Relaxed surfaces of NbAgO2F2 (Cmmm)

Miller indices refer to the conventional cell with roughly a = 6.8 Å, b = 7.7 Å, c = 3.2 Å. A slab's termination, or an adsorbate's site, needn't be the most stable one. Unless it was free, the lattice is the bulk crystal's, which may come from another functional.

A (111) slab (5 Ag, 10 F, 5 Nb and 10 O atoms), relaxed in r2SCAN with the first 10 atoms held:
30
Lattice="5.3502 0 0 0.8485 6.0963 0 0 0 26.9996" pbc="T T F"
F 4.722 5.006 11.491
O 4.527 1.597 11.699
O 1.672 6.019 12.664
F 1.476 2.609 12.872
Nb 5.35 1.519 13.5
Ag 3.099 4.567 13.5
F 3.874 0.429 14.128
O 4.527 3.116 14.336
O 0.823 1.441 15.3
F 1.476 4.128 15.509
F 1.917 5.627 7.047
O 1.778 2.902 7.705
F 4.583 3.947 7.919
Ag 3.168 1.423 8.234
Nb 1.046 4.422 8.196
O 4.607 0.146 9.092
O 1.657 4.441 9.995
F 1.563 0.997 10.289
Nb 5.308 0.037 10.831
Ag 3.067 3.011 10.892
Ag 2.283 0.027 16.108
Nb 5.393 3.001 16.169
F 3.787 2.041 16.711
O 4.542 4.693 17.004
O 0.743 2.892 17.908
Ag 2.183 1.615 18.765
Nb 5.153 4.712 18.804
F 1.615 5.187 19.081
O 3.572 0.136 19.294
F 4.282 3.507 19.953
